Relaxed structures from a DFT study of gaseous HfCp(OH); name: (cyclopentadienyl)(hydroxo)hafnium

They can include metastable forms and fragments. An ion may have rearranged or come apart. Learned potentials proposed many of the starting structures.

The neutral form of HfCp(OH) (5 C, 6 H, 1 Hf and 1 O atoms, singlet), relaxed in ωB97X-D3(BJ):
13
pbc="F F F"
Hf -0.289 -0.76 1.081
C -0.065 1.499 -0.078
C 1.205 0.882 -0.171
C 1.077 -0.265 -0.993
C -0.275 -0.356 -1.41
C -0.981 0.736 -0.843
H -0.298 2.404 0.484
H 2.121 1.229 0.307
H 1.881 -0.949 -1.267
H -0.694 -1.119 -2.067
H -2.04 0.956 -0.98
O -0.713 -1.852 2.594
H -0.928 -2.404 3.341

The cation of HfCp(OH) (5 C, 6 H, 1 Hf and 1 O atoms, charge +1, doublet), relaxed in ωB97X-D3(BJ):
13
pbc="F F F"
Hf -0.377 -1.275 0.592
C 0.066 1.05 0.342
C 1.273 0.382 -0.011
C 1.037 -0.325 -1.223
C -0.308 -0.11 -1.607
C -0.92 0.732 -0.637
H -0.08 1.691 1.213
H 2.22 0.435 0.529
H 1.773 -0.928 -1.76
H -0.799 -0.517 -2.494
H -1.945 1.103 -0.661
O -0.863 -1.226 2.402
H -1.077 -1.013 3.315

The anion of HfCp(OH) (5 C, 6 H, 1 Hf and 1 O atoms, charge -1, doublet), relaxed in ωB97X-D3(BJ):
13
pbc="F F F"
Hf -0.319 -0.734 1.095
C -0.063 1.549 -0.151
C 1.187 0.882 -0.143
C 1.053 -0.312 -0.919
C -0.295 -0.366 -1.395
C -0.971 0.788 -0.916
H -0.301 2.468 0.387
H 2.094 1.232 0.35
H 1.852 -1.011 -1.166
H -0.721 -1.134 -2.041
H -2.024 1.023 -1.072
O -0.679 -1.888 2.626
H -0.813 -2.496 3.344
